Relaxed structures: F-43m CdSe(110) on Pm-3m CsBr(110)

1 cell of CdSe(110) on 1 of CsBr(110), with [1-10] along [001]; the film is strained by −1.2% and −1.2% in the plane and +1.2% along its normal. The learned potential PET-MAD placed the film on the substrate, for up to three pairs of terminations. DFT then relaxed up to 6 Å on each side of the interface, with the rest of the substrate held and the rest of the film rigid, and the same atoms of each slab alone.

The interface (6 Br, 11 Cd, 6 Cs and 11 Se atoms), relaxed in r2SCAN+rVV10:
34
Lattice="4.2709 0 0 0 6.04 0 0 0 53.76" pbc="T T F"
Cs 0 3.019 6.772
Br 2.135 6.035 6.759
Cs 0.011 0.009 9.782
Br 2.127 3.018 9.776
Br 2.135 0 12.812
Cs 0 3.02 12.812
Cs 0 0 15.832
Br 2.135 3.02 15.832
Br 2.157 0.023 18.817
Cs 0.018 3.025 18.919
Cs 0.017 5.985 21.759
Br 2.162 3.08 22.071
Se 0.049 1.048 24.935
Cd 2.186 2.475 25.137
Se 2.186 4.206 27.105
Cd 0.049 5.76 27.17
Se 0.055 1.2 29.342
Cd 2.193 2.746 29.304
Se 2.182 4.205 31.506
Cd 0.047 5.745 31.506
Se 0.047 1.185 33.692
Cd 2.182 2.725 33.693
Se 2.182 4.205 35.879
Cd 0.047 5.745 35.88
Se 0.047 1.185 38.066
Cd 2.182 2.725 38.066
Se 2.182 4.205 40.252
Cd 0.047 5.745 40.253
Cd 2.187 2.681 42.384
Se 0.05 1.136 42.476
Se 2.187 4.194 44.556
Cd 0.053 5.739 44.742
Cd 2.189 2.249 46.257
Se 0.054 1.016 47.001

The strained slab of F-43m CdSe(110) alone (11 Cd and 11 Se atoms), relaxed in r2SCAN+rVV10:
22
Lattice="4.2709 0 0 0 6.04 0 0 0 35.84" pbc="T T F"
Se 0.054 1.017 6.798
Cd 2.189 2.249 7.542
Cd 0.053 5.74 9.057
Se 2.187 4.194 9.243
Se 0.05 1.136 11.325
Cd 2.187 2.681 11.414
Se 2.182 4.205 13.546
Cd 0.047 5.745 13.547
Se 0.047 1.185 15.733
Cd 2.182 2.725 15.734
Se 2.182 4.205 17.92
Cd 0.047 5.745 17.921
Se 0.047 1.185 20.106
Cd 2.182 2.725 20.107
Se 2.182 4.205 22.293
Cd 0.047 5.745 22.294
Cd 2.187 2.681 24.425
Se 0.05 1.136 24.517
Se 2.187 4.194 26.597
Cd 0.053 5.739 26.783
Cd 2.189 2.249 28.297
Se 0.054 1.016 29.042
